Relaxed structures from a DFT study of these cases:
- tetrakis(dimethylamido)zirconium adsorbed on a full inhibitor layer of bis(dimethylamino)dimethylsilane (bound by SiMe2(NMe2)2 + H* → SiC4H12N* + C2H7N; 2.3 per nm²) on hydroxylated monoclinic ZrO2(-111), with 4.5 bridging OH per nm²
- the reaction O-[C4H12NSi]* + Zr(NMe2)4 → O-Zr(NMe2)3* + [C4H12NSi]NMe2* (Zr(NMe2)4 = tetrakis(dimethylamido)zirconium) at a full inhibitor layer of bis(dimethylamino)dimethylsilane (bound by SiMe2(NMe2)2 + H* → SiC4H12N* + C2H7N; 2.3 per nm²) on hydroxylated monoclinic ZrO2(-111), with 4.5 bridging OH per nm²
- the reaction O-H* + Zr(NMe2)4 → O-Zr(NMe2)3* + HNMe2 (Zr(NMe2)4 = tetrakis(dimethylamido)zirconium) at a full inhibitor layer of bis(dimethylamino)dimethylsilane (bound by SiMe2(NMe2)2 + H* → SiC4H12N* + C2H7N; 2.3 per nm²) on hydroxylated monoclinic ZrO2(-111), with 4.5 bridging OH per nm²
- the reaction Zr(NMe2)4 → Zr(NMe2)3* + NMe2* (Zr(NMe2)4 = tetrakis(dimethylamido)zirconium) at a full inhibitor layer of bis(dimethylamino)dimethylsilane (bound by SiMe2(NMe2)2 + H* → SiC4H12N* + C2H7N; 2.3 per nm²) on hydroxylated monoclinic ZrO2(-111), with 4.5 bridging OH per nm²
- tetrakis(dimethylamido)zirconium adsorbed on a full inhibitor layer of bis(dimethylamino)dimethylsilane (bound by SiMe2(NMe2)2 + H* → SiC4H12N* + C2H7N; 2.3 per nm²), less one molecule per cell, on hydroxylated monoclinic ZrO2(-111), with 4.5 bridging OH per nm²
- the reaction O-H* + Zr(NMe2)4 → O-Zr(NMe2)3* + HNMe2 (Zr(NMe2)4 = tetrakis(dimethylamido)zirconium) at a full inhibitor layer of bis(dimethylamino)dimethylsilane (bound by SiMe2(NMe2)2 + H* → SiC4H12N* + C2H7N; 2.3 per nm²), less one molecule per cell, on hydroxylated monoclinic ZrO2(-111), with 4.5 bridging OH per nm²
- the reaction O-[C4H12NSi]* + Zr(NMe2)4 → O-Zr(NMe2)3* + [C4H12NSi]NMe2* (Zr(NMe2)4 = tetrakis(dimethylamido)zirconium) at a full inhibitor layer of bis(dimethylamino)dimethylsilane (bound by SiMe2(NMe2)2 + H* → SiC4H12N* + C2H7N; 2.3 per nm²), less one molecule per cell, on hydroxylated monoclinic ZrO2(-111), with 4.5 bridging OH per nm²

They can include metastable forms and reference structures, such as a clean host or a free molecule. Learned potentials proposed many of the starting structures, and made any amorphous part.

A slab (C16H58N6O78Si2Zr37), relaxed in r2SCAN+rVV10 with the first 45 atoms held:
197
Lattice="11.9703 0 0 -4.9808 11.1149 0 0 0 30" pbc="T T F"
H 0.136 2.003 6.001
H 6.455 5.707 6.001
H 0.808 9.414 6
H 7.439 2.711 6.131
H 1.79 6.416 6.131
H -3.862 10.115 6.135
O -0.314 2.757 6.399
O 6.005 6.461 6.4
O 0.357 10.167 6.4
O 7.946 3.331 6.665
O 2.297 7.037 6.664
O -3.355 10.739 6.665
O 10.665 0.424 7.316
O 5.014 4.129 7.315
O -0.636 7.834 7.316
O 4.149 0.677 7.63
O 8.146 0.699 7.563
Zr 9.684 2.355 7.648
O -1.501 4.382 7.631
O 2.496 4.404 7.561
Zr 4.033 6.059 7.648
O -3.155 8.109 7.562
O 4.819 8.087 7.63
Zr -1.617 9.764 7.648
Zr 3.741 2.632 8.046
Zr -1.91 6.337 8.046
Zr 4.411 10.042 8.046
Zr 6.226 0.108 8.101
Zr 0.575 3.813 8.1
Zr 6.894 7.518 8.101
O 1.751 2.014 8.175
O 8.07 5.719 8.178
O 2.42 9.424 8.178
Zr 0.501 0.4 8.405
Zr 6.821 4.106 8.405
Zr 1.17 7.811 8.405
O 5.89 2.14 8.743
O 0.24 5.845 8.743
O 6.559 9.55 8.743
O -0.659 2.231 9.026
O 5.661 5.936 9.027
O 0.01 9.641 9.027
O 8.57 3.07 9.241
O 2.919 6.775 9.241
O -2.731 10.48 9.241
O 3.789 2.993 9.985
O -1.863 6.7 9.992
O 4.465 10.405 9.987
O 6.672 0.175 10.313
O 1.023 3.883 10.31
O 7.348 7.592 10.314
O 0.25 0.31 10.541
O 6.569 4.023 10.538
O 0.914 7.725 10.541
Zr 5.556 2.027 10.847
Zr 6.231 9.436 10.849
Zr -0.098 5.738 10.855
O 4.255 0.464 11.103
O -1.398 4.172 11.089
O 4.921 7.877 11.082
Zr -0.268 2.322 11.158
Zr 6.049 6.033 11.159
Zr 0.396 9.734 11.178
Zr 8.62 3.536 11.267
Zr 2.964 7.244 11.269
Zr -2.681 10.941 11.274
O 9.738 1.729 11.392
O 4.086 5.442 11.392
O -1.575 9.14 11.386
Zr 8.428 0.156 11.568
Zr 2.776 3.871 11.568
Zr -2.872 7.569 11.585
O 1.811 1.844 11.891
O 8.124 5.558 11.894
O 2.472 9.263 11.885
O 7.298 1.984 12.066
O 1.644 5.693 12.073
O -4.007 9.394 12.102
O 4.586 2.999 12.414
O -1.069 6.7 12.444
O 5.255 10.377 12.429
O -0.223 2.712 13.174
O 6.103 6.446 13.182
O 0.403 10.056 13.209
O 8.91 3.613 13.485
O 3.252 7.315 13.491
O -2.369 11.012 13.518
O 8.097 0.024 13.658
O 2.454 3.744 13.658
O -3.192 7.448 13.693
Zr 1.51 1.749 14.029
Zr 7.828 5.445 14.032
Zr 2.16 9.15 14.029
Zr 7.703 1.992 14.338
Zr 4.572 3.289 14.367
Zr 2.054 5.701 14.361
Zr -1.085 6.984 14.413
Zr -3.565 9.418 14.377
Zr 5.244 10.691 14.377
O 0.284 0.155 14.514
O 5.699 1.443 14.492
O 6.601 3.851 14.513
O 0.054 5.147 14.509
O 0.946 7.546 14.555
O 6.404 8.871 14.627
Zr -1.287 3.565 14.742
O 9.821 1.597 14.787
O 4.174 5.315 14.81
Zr 5.03 7.282 14.75
Zr -0.626 11.001 14.829
O -1.541 8.997 14.963
O 3.301 1.781 15.085
O -2.354 5.443 15.102
O 3.976 9.153 15.082
O 0.503 2.719 15.71
O 6.806 6.381 15.727
O 1.196 10.12 15.71
H 1.027 3.435 16.11
H 1.727 10.825 16.115
H 7.358 7.034 16.179
O 7.72 1.591 16.365
O 2.092 5.276 16.404
O -3.618 9.265 16.531
H 11.135 0.598 16.735
H -0.287 8.009 16.731
H 5.565 4.448 16.776
H -0.767 6.272 16.814
H 4.794 10.527 16.832
H 4.31 3.183 16.948
H 2.215 7.978 16.921
H 7.465 9.43 16.873
H 7.897 4.216 16.956
H 1.7 0.587 17.056
H 5.421 1.285 17.247
N 9.778 3.264 17.21
N 4.104 7.038 17.21
N -1.247 11.071 17.201
C 10.241 0.297 17.289
Si 8.958 1.665 17.403
H 2.823 1.897 17.368
C 4.702 4.122 17.36
H 9.207 5.305 17.411
Si 3.34 5.408 17.43
C -0.48 7.165 17.406
H 3.509 9.063 17.408
C 2.625 0.846 17.579
C 8.791 4.312 17.573
C 3.096 8.067 17.556
C 4.954 0.492 17.844
H 0.488 6.897 17.844
H -0.488 4.318 17.921
H 5.72 8.199 17.947
H -0.341 2.561 17.963
H 5.989 6.448 17.994
H 0.713 10.819 17.977
C -1.031 3.388 18.118
C 5.243 7.229 18.131
H 5.575 11.074 18.277
H 5.051 3.853 18.361
N -1.456 7.518 18.405
Zr -2.239 9.426 18.381
H 8.497 4.217 18.626
H 2.787 7.971 18.604
H 2.443 0.793 18.674
H 4.73 0.905 18.834
C 8.241 1.549 19.128
H -1.349 3.407 19.169
C 2.66 5.29 19.172
H 4.907 7.228 19.175
H 7.898 0.521 19.285
H 7.375 2.199 19.263
H 2.242 4.285 19.298
H 1.859 5.999 19.39
H 0.574 8.725 19.423
H 0.445 0.59 19.547
H -1.985 5.766 19.508
N -4.004 9.669 19.483
C -1.393 6.685 19.591
H 8.12 7.576 19.744
H -0.358 6.383 19.801
H 8.966 1.767 19.916
H 3.435 5.407 19.934
N -1.062 9.882 20.07
H 6.181 10.594 20.125
C -4.702 10.774 20.093
C 7.701 8.457 20.24
C 0.295 9.406 20.23
H 1.024 10.235 20.233
H 6.621 8.279 20.337
H -1.749 7.239 20.461
H 2.607 0.086 21.048
H 4.311 0.552 21.147
C -1.363 10.806 21.137
H -4.397 10.934 21.14
H 0.427 8.872 21.185
H 8.118 8.501 21.261
H -1.273 10.33 22.128

A slab (C8H34N2O78Si2Zr36), relaxed in r2SCAN+rVV10 with the first 45 atoms held:
160
Lattice="11.9703 0 0 -4.9808 11.1149 0 0 0 27.5" pbc="T T F"
H 0.136 2.003 6.001
H 6.455 5.707 6.001
H 0.808 9.414 6
H 7.439 2.711 6.131
H 1.79 6.416 6.131
H -3.862 10.115 6.135
O -0.314 2.757 6.399
O 6.005 6.461 6.4
O 0.357 10.167 6.4
O 7.946 3.331 6.665
O 2.297 7.037 6.664
O -3.355 10.739 6.665
O 10.665 0.424 7.316
O 5.014 4.129 7.315
O -0.636 7.834 7.316
O 4.149 0.677 7.63
O 8.146 0.699 7.563
Zr 9.684 2.355 7.648
O -1.501 4.382 7.631
O 2.496 4.404 7.561
Zr 4.033 6.059 7.648
O -3.155 8.109 7.562
O 4.819 8.087 7.63
Zr -1.617 9.764 7.647
Zr 3.741 2.632 8.046
Zr -1.91 6.337 8.046
Zr 4.411 10.042 8.046
Zr 6.226 0.108 8.101
Zr 0.575 3.813 8.1
Zr 6.894 7.518 8.101
O 1.751 2.014 8.175
O 8.07 5.719 8.178
O 2.42 9.424 8.178
Zr 0.501 0.4 8.405
Zr 6.821 4.106 8.405
Zr 1.17 7.811 8.405
O 5.89 2.14 8.743
O 0.24 5.845 8.743
O 6.559 9.55 8.743
O -0.659 2.231 9.026
O 5.661 5.936 9.027
O 0.01 9.641 9.027
O 8.57 3.07 9.241
O 2.919 6.775 9.241
O -2.731 10.48 9.241
O 3.789 2.994 9.992
O -1.861 6.7 9.992
O 4.456 10.405 9.986
O 6.674 0.175 10.307
O 1.024 3.882 10.315
O 7.342 7.583 10.309
O 0.247 0.318 10.538
O 6.57 4.024 10.542
O 0.919 7.72 10.535
Zr 6.228 9.436 10.849
Zr 5.552 2.029 10.854
Zr -0.099 5.734 10.856
O 4.258 0.465 11.103
O -1.397 4.176 11.101
O 4.922 7.874 11.099
Zr 0.406 9.724 11.129
Zr -0.266 2.324 11.168
Zr 6.052 6.029 11.165
Zr 8.617 3.54 11.271
Zr 2.97 7.236 11.272
Zr -2.691 10.944 11.273
O 9.735 1.737 11.395
O 4.084 5.436 11.395
O -1.562 9.146 11.384
Zr 8.428 0.162 11.573
Zr 2.778 3.859 11.586
Zr -2.875 7.581 11.584
O 1.808 1.847 11.902
O 8.127 5.563 11.904
O 2.471 9.254 11.9
O 7.3 1.987 12.07
O 1.647 5.685 12.085
O -4.009 9.393 12.063
O 4.582 2.991 12.439
O -1.058 6.719 12.439
O 5.245 10.401 12.419
O -0.223 2.709 13.187
O 6.091 6.409 13.192
O 0.44 10.091 13.159
O 8.907 3.626 13.503
O 3.255 7.319 13.507
O -2.392 11.006 13.482
O 8.096 0.024 13.672
O 2.459 3.715 13.692
O -3.183 7.462 13.688
Zr 7.825 5.457 14.049
Zr 1.507 1.736 14.06
Zr 2.187 9.148 14.056
Zr 7.712 2.007 14.36
Zr 4.565 3.264 14.404
Zr 2.052 5.696 14.369
Zr -1.082 7.005 14.399
Zr -3.593 9.416 14.423
Zr 5.233 10.692 14.371
O 0.265 0.154 14.521
O 5.711 1.446 14.456
O 0.049 5.164 14.495
O 6.353 8.86 14.5
O 6.598 3.856 14.556
O 0.951 7.564 14.571
Zr -0.586 10.958 14.642
O 9.82 1.604 14.807
Zr -1.284 3.58 14.753
O 4.167 5.297 14.824
Zr 5.027 7.271 14.758
O -1.496 9.033 14.955
O -2.339 5.475 15.113
O 3.964 9.162 15.126
O 3.31 1.693 15.154
O 0.499 2.728 15.72
O 6.816 6.438 15.731
O 1.125 10.164 15.729
H 1.029 3.436 16.126
H 7.358 7.136 16.138
H 1.649 10.885 16.118
O 7.718 1.61 16.388
O 2.038 5.256 16.389
O -3.714 9.164 16.436
H 11.137 0.674 16.813
H 5.424 4.291 16.822
H 7.435 9.439 16.854
H 7.863 4.296 16.975
H 2.125 7.916 16.993
H 4.838 10.58 17.011
H 4.109 3.098 17.112
N 9.75 3.339 17.213
N 4.036 7.001 17.235
C 10.262 0.391 17.404
Si 8.942 1.734 17.443
C 4.558 4.045 17.444
H 9.192 5.378 17.39
H 3.431 9.029 17.382
Si 3.247 5.386 17.461
C 8.769 4.392 17.575
C 3.033 8.037 17.586
H -0.53 4.449 17.852
H 5.674 8.15 17.926
H -0.344 2.697 17.972
H 5.93 6.4 17.977
C -1.047 3.516 18.099
C 5.194 7.186 18.132
H 10.602 0.146 18.415
H 4.931 3.847 18.453
H 8.496 4.316 18.634
H 2.767 7.975 18.648
C 8.196 1.675 19.157
H 7.317 2.316 19.242
H -1.355 3.575 19.151
C 2.469 5.328 19.163
H 1.593 5.974 19.238
H 4.885 7.198 19.186
H 2.136 4.302 19.349
H 7.869 0.65 19.355
H 8.902 1.946 19.947
H 3.161 5.589 19.967

A slab (C16H58N6O78Si2Zr37), relaxed in r2SCAN+rVV10 with the first 45 atoms held:
197
Lattice="11.9703 0 0 -4.9808 11.1149 0 0 0 30" pbc="T T F"
H 0.136 2.003 6.001
H 6.455 5.707 6.001
H 0.808 9.414 6
H 7.439 2.711 6.131
H 1.79 6.416 6.131
H -3.862 10.115 6.135
O -0.314 2.757 6.399
O 6.005 6.461 6.4
O 0.357 10.167 6.4
O 7.946 3.331 6.665
O 2.297 7.037 6.664
O -3.355 10.739 6.665
O 10.665 0.424 7.316
O 5.014 4.129 7.315
O -0.636 7.834 7.316
O 4.149 0.677 7.63
O 8.146 0.699 7.563
Zr 9.684 2.355 7.648
O -1.501 4.382 7.631
O 2.496 4.404 7.561
Zr 4.033 6.059 7.648
O -3.155 8.109 7.562
O 4.819 8.087 7.63
Zr -1.617 9.764 7.648
Zr 3.741 2.632 8.046
Zr -1.91 6.337 8.046
Zr 4.411 10.042 8.046
Zr 6.226 0.108 8.101
Zr 0.575 3.813 8.1
Zr 6.894 7.518 8.101
O 1.751 2.014 8.175
O 8.07 5.719 8.178
O 2.42 9.424 8.178
Zr 0.501 0.4 8.405
Zr 6.821 4.106 8.405
Zr 1.17 7.811 8.405
O 5.89 2.14 8.743
O 0.24 5.845 8.743
O 6.559 9.55 8.743
O -0.659 2.231 9.026
O 5.661 5.936 9.027
O 0.01 9.641 9.027
O 8.57 3.07 9.241
O 2.919 6.775 9.241
O -2.731 10.48 9.241
O 3.786 2.974 9.986
O -1.87 6.7 9.997
O 4.46 10.406 9.983
O 6.668 0.175 10.31
O 1.023 3.874 10.316
O 7.344 7.576 10.31
O 0.247 0.313 10.535
O 6.578 4.029 10.54
O 0.915 7.726 10.537
Zr 5.555 2.02 10.844
Zr 6.238 9.432 10.848
Zr -0.111 5.746 10.861
O -1.394 4.173 11.1
O 4.923 7.877 11.094
O 4.261 0.458 11.151
Zr -0.265 2.314 11.157
Zr 6.054 6.032 11.159
Zr 0.398 9.729 11.174
Zr 8.623 3.545 11.266
Zr 2.967 7.246 11.259
Zr -2.69 10.912 11.282
O 9.736 1.738 11.386
O 4.081 5.441 11.38
O -1.567 9.134 11.367
Zr 8.432 0.161 11.559
Zr 2.777 3.868 11.557
Zr -2.875 7.584 11.609
O 1.818 1.809 11.914
O 8.136 5.571 11.919
O 2.468 9.27 11.883
O 7.3 1.987 12.062
O 1.646 5.696 12.066
O -4.006 9.389 12.054
O 4.599 3.019 12.399
O 5.254 10.401 12.416
O -1.066 6.72 12.456
O -0.229 2.683 13.176
O 6.103 6.417 13.186
O 0.371 9.98 13.226
O 8.911 3.611 13.484
O 3.26 7.317 13.476
O 2.446 3.735 13.631
O -2.377 10.921 13.602
O 8.093 0.02 13.652
O -3.147 7.496 13.741
Zr 1.505 1.725 14.036
Zr 7.829 5.452 14.046
Zr 2.164 9.143 14.023
Zr 7.71 1.995 14.324
Zr 4.575 3.299 14.345
Zr 2.052 5.686 14.32
Zr -1.078 6.975 14.44
Zr 5.237 10.682 14.366
O 5.703 1.443 14.456
O 6.611 3.857 14.533
O 0.046 5.138 14.465
O 0.965 7.528 14.534
O 6.368 8.848 14.506
O 0.264 0.154 14.562
Zr -3.618 9.4 14.582
Zr -1.283 3.55 14.736
Zr 5.016 7.279 14.732
O 9.809 1.592 14.803
O 4.162 5.31 14.792
Zr -0.602 11.017 14.803
O 3.31 1.802 15.042
O -2.349 5.431 15.108
O 3.976 9.152 15.095
O -1.498 8.938 15.311
O 0.51 2.733 15.707
O 6.796 6.419 15.74
O 1.223 10.133 15.702
H 1.042 3.461 16.08
H 1.76 10.847 16.085
H 7.317 7.108 16.182
O 7.686 1.592 16.354
O 2.067 5.168 16.359
H 0.034 7.497 16.545
O -3.764 9.24 16.572
H 5.564 4.449 16.749
H 11.087 0.521 16.816
H 1.761 0.622 16.809
H -0.66 5.85 16.753
H 2.107 7.911 16.823
H 4.336 3.158 16.906
H 4.72 10.494 16.882
H 7.901 4.213 16.98
N 3.804 0.039 17.062
N 9.764 3.234 17.239
N 3.997 6.999 17.164
C 10.163 0.263 17.342
H 5.448 1.385 17.29
C 4.705 4.102 17.326
C -0.338 6.766 17.271
Si 8.906 1.656 17.409
Si 3.303 5.344 17.386
H 9.227 5.289 17.416
H 3.365 9.008 17.364
C 2.618 0.81 17.458
H 2.795 1.886 17.452
C 2.962 8.005 17.488
C 8.799 4.303 17.594
C 4.964 0.553 17.811
H 0.551 6.466 17.833
Zr -2.099 9.261 17.766
H 5.579 8.2 17.854
H 0.733 10.89 17.937
H -0.382 2.465 17.984
H -0.488 4.22 18.014
H 5.872 6.458 17.983
C 5.116 7.234 18.084
N -1.342 7.349 18.117
C -1.056 3.3 18.166
H 5.052 3.834 18.328
H 7.282 9.23 18.277
H 5.447 11.06 18.351
H 2.322 0.556 18.496
H 2.619 7.891 18.525
H 8.503 4.225 18.649
H 4.663 0.89 18.808
C 8.147 1.566 19.122
C 2.653 5.197 19.144
H 7.981 7.135 19.104
H 4.766 7.269 19.125
H 0.466 8.74 19.136
H 7.293 2.238 19.229
H -1.388 3.286 19.213
N 7.777 9.231 19.172
H 7.774 0.548 19.279
H 2.218 4.197 19.255
H -1.965 5.783 19.437
H 1.879 5.915 19.416
C -1.361 6.699 19.417
H 0.298 0.118 19.637
H -0.345 6.413 19.722
N -1.283 9.795 19.685
C 7.662 7.911 19.8
H 8.856 1.777 19.927
H 3.459 5.274 19.879
C 0.07 9.346 19.955
H 6.638 7.706 20.125
H 0.76 10.194 20.101
C 7.167 10.232 20.051
H -1.744 7.377 20.177
H 6.096 10.032 20.188
H 2.386 0.086 20.549
H 8.311 7.881 20.675
C -1.676 10.661 20.767
H 0.128 8.739 20.875
H 4.074 0.311 20.975
H -4.33 10.195 21.03
H -1.822 10.116 21.719

A slab (C14H51N5O78Si2Zr37), relaxed in r2SCAN+rVV10 with the first 45 atoms held:
187
Lattice="11.9703 0 0 -4.9808 11.1149 0 0 0 30" pbc="T T F"
H 0.136 2.003 6.001
H 6.455 5.707 6.001
H 0.808 9.414 6
H 7.439 2.711 6.131
H 1.79 6.416 6.131
H -3.862 10.115 6.135
O -0.314 2.757 6.399
O 6.005 6.461 6.4
O 0.357 10.167 6.4
O 7.946 3.331 6.665
O 2.297 7.037 6.664
O -3.355 10.739 6.665
O 10.665 0.424 7.316
O 5.014 4.129 7.315
O -0.636 7.834 7.316
O 4.149 0.677 7.63
O 8.146 0.699 7.563
Zr 9.684 2.355 7.648
O -1.501 4.382 7.631
O 2.496 4.404 7.561
Zr 4.033 6.059 7.648
O -3.155 8.109 7.562
O 4.819 8.087 7.63
Zr -1.617 9.764 7.648
Zr 3.741 2.632 8.046
Zr -1.91 6.337 8.046
Zr 4.411 10.042 8.046
Zr 6.226 0.108 8.101
Zr 0.575 3.813 8.1
Zr 6.894 7.518 8.101
O 1.751 2.014 8.175
O 8.07 5.719 8.178
O 2.42 9.424 8.178
Zr 0.501 0.4 8.405
Zr 6.821 4.106 8.405
Zr 1.17 7.811 8.405
O 5.89 2.14 8.743
O 0.24 5.845 8.743
O 6.559 9.55 8.743
O -0.659 2.231 9.026
O 5.661 5.936 9.027
O 0.01 9.641 9.027
O 8.57 3.07 9.241
O 2.919 6.775 9.241
O -2.731 10.48 9.241
O 3.783 2.976 9.989
O -1.859 6.696 9.994
O 4.454 10.402 9.984
O 6.665 0.173 10.312
O 1.026 3.876 10.315
O 7.343 7.584 10.31
O 0.249 0.314 10.537
O 6.572 4.024 10.539
O 0.918 7.725 10.54
Zr 5.554 2.025 10.845
Zr 6.224 9.437 10.85
Zr -0.094 5.735 10.855
O 4.262 0.457 11.149
O -1.392 4.174 11.097
O 4.92 7.879 11.103
Zr -0.269 2.317 11.16
Zr 6.052 6.029 11.157
Zr 0.399 9.728 11.181
Zr 8.623 3.541 11.265
Zr 2.964 7.243 11.27
Zr -2.684 10.926 11.277
O 9.732 1.74 11.38
O 4.077 5.441 11.378
O -1.568 9.133 11.372
Zr 8.426 0.163 11.565
Zr 2.777 3.87 11.572
Zr -2.869 7.572 11.581
O 1.814 1.821 11.91
O 8.142 5.566 11.894
O 2.463 9.266 11.9
O 7.298 1.985 12.066
O 1.643 5.693 12.08
O -4.006 9.393 12.064
O 4.593 3.013 12.407
O 5.244 10.43 12.406
O -1.041 6.71 12.452
O -0.229 2.695 13.18
O 6.096 6.385 13.172
O 0.37 9.984 13.239
O 8.917 3.612 13.485
O 3.241 7.315 13.499
O -2.386 10.939 13.567
O 8.086 0.016 13.664
O 2.446 3.736 13.656
O -3.143 7.472 13.687
Zr 1.497 1.721 14.033
Zr 7.829 5.453 14.028
Zr 2.158 9.141 14.05
Zr 7.711 2.002 14.336
Zr 4.576 3.293 14.356
Zr 2.066 5.69 14.372
Zr -1.059 6.958 14.42
O 6.325 8.844 14.354
Zr -3.672 9.386 14.412
Zr 5.209 10.682 14.365
O 5.7 1.442 14.464
O 6.612 3.855 14.519
O 0.063 5.146 14.537
O 0.248 0.14 14.55
O 0.957 7.535 14.626
Zr 5.032 7.27 14.745
O 9.8 1.595 14.803
Zr -1.291 3.557 14.752
O 4.181 5.307 14.786
Zr -0.604 11.031 14.812
O 3.305 1.778 15.047
O -2.334 5.445 15.087
O 3.974 9.147 15.123
O -1.521 8.967 15.218
O 0.51 2.708 15.701
O 6.842 6.458 15.677
O 1.218 10.158 15.719
H 1.042 3.411 16.111
H 7.339 7.189 16.099
H 1.746 10.87 16.117
O 7.672 1.644 16.369
O 2.155 5.25 16.408
O -3.882 8.953 16.399
H 5.62 4.328 16.704
H 11.072 0.596 16.854
H 4.354 3.076 16.897
H 4.716 10.567 16.933
H 1.728 0.577 17.028
H 7.926 4.313 16.972
H 2.45 8.024 16.987
H 0.366 8.351 17.136
N 9.777 3.295 17.181
N 4.258 6.938 17.217
N -1.215 11.074 17.158
H 2.846 1.896 17.269
C 4.759 4.014 17.297
C 10.149 0.345 17.383
Si 8.898 1.734 17.42
Si 3.427 5.335 17.412
H 9.297 5.357 17.362
Zr -2.188 9.088 17.376
C 2.657 0.857 17.54
C 8.843 4.388 17.558
H 0.689 6.687 17.58
C 3.323 8.005 17.633
H 3.81 8.974 17.56
H 5.478 1.118 17.722
H -0.433 4.284 17.832
H -0.358 2.522 17.912
C 0.179 7.599 17.92
H 5.99 7.961 17.885
C 4.913 0.233 18.039
H 6.114 6.204 17.956
H 0.63 10.508 18.044
C -1.008 3.381 18.062
C 5.439 7.043 18.107
N -1.238 7.413 18.13
H 5.123 3.742 18.292
H 10.418 0.05 18.398
H 2.47 0.796 18.618
H 8.586 4.322 18.622
H 6.98 9.788 18.606
H 3.001 7.858 18.671
H 0.688 7.947 18.836
H 4.575 0.405 19.069
C 8.154 1.716 19.138
H -1.305 3.431 19.117
H 7.308 2.399 19.233
C 2.766 5.193 19.16
H 5.131 7.08 19.159
N -3.033 9.526 19.243
H 7.779 0.707 19.338
H 2.398 4.169 19.286
H -1.167 5.638 19.29
C -1.521 6.672 19.337
H 1.933 5.863 19.375
H -2.595 6.656 19.53
C -4.388 9.931 19.502
H -4.461 10.995 19.795
H 8.877 1.949 19.924
H 3.539 5.347 19.917
H -1.029 7.134 20.207
H -1.176 9.395 20.222
H 7.13 9.35 20.323
C -2.215 9.677 20.422
H -2.208 10.719 20.788
H -2.571 9.052 21.257
